Relaxed structures: Fm-3m HoTe(100) on Fm-3m InTe(100)

1 cell of HoTe(100) on 1 of InTe(100), with [01-1] along [011]; the film is strained by +1.8% and +1.8% in the plane and −0.2% along its normal. The learned potential PET-MAD placed the film on the substrate, for up to three pairs of terminations. DFT then relaxed up to 6 Å on each side of the interface, with the rest of the substrate held and the rest of the film rigid, and the same atoms of each slab alone.

The interface (4 Ho, 4 In and 8 Te atoms), relaxed in r2SCAN+rVV10:
16
Lattice="4.3823 0 0 0 4.3823 0 0 0 35.84" pbc="T T F"
Te 4.38 4.377 6.71
In 2.188 2.183 6.995
In 0.001 4.377 9.823
Te 2.191 2.188 10.007
In 2.216 2.221 13.17
Te 0.028 0.032 13.328
In 0.019 0.027 16.235
Te 2.212 2.219 16.341
Ho 0.022 2.218 18.553
Te 2.214 0.028 19.602
Ho 2.219 0.028 22.596
Te 0.028 2.219 22.693
Te 2.221 0.03 25.558
Ho 0.028 2.219 25.95
Ho 2.212 0.028 28.48
Te 0.022 2.218 29.058

The slab of Fm-3m InTe(100) alone (4 In and 4 Te atoms), relaxed in r2SCAN+rVV10:
8
Lattice="4.3823 0 0 0 4.3823 0 0 0 23.04" pbc="T T F"
Te 4.38 4.377 6.688
In 2.188 2.183 6.973
In 0.001 4.377 9.801
Te 2.191 2.188 9.985
Te 0 0 13.153
In 2.19 2.191 13.415
In 4.379 4.379 16.197
Te 2.187 2.187 16.519

The strained slab of Fm-3m HoTe(100) alone (4 Ho and 4 Te atoms), relaxed in r2SCAN+rVV10:
8
Lattice="4.3823 0 0 0 4.3823 0 0 0 23.04" pbc="T T F"
Te 2.229 0.034 6.613
Ho 0.038 2.225 7.304
Ho 2.23 0.035 9.691
Te 0.039 2.227 10.256
Te 2.234 0.045 12.943
Ho 0.041 2.234 13.336
Ho 2.225 0.043 15.865
Te 0.035 2.233 16.444
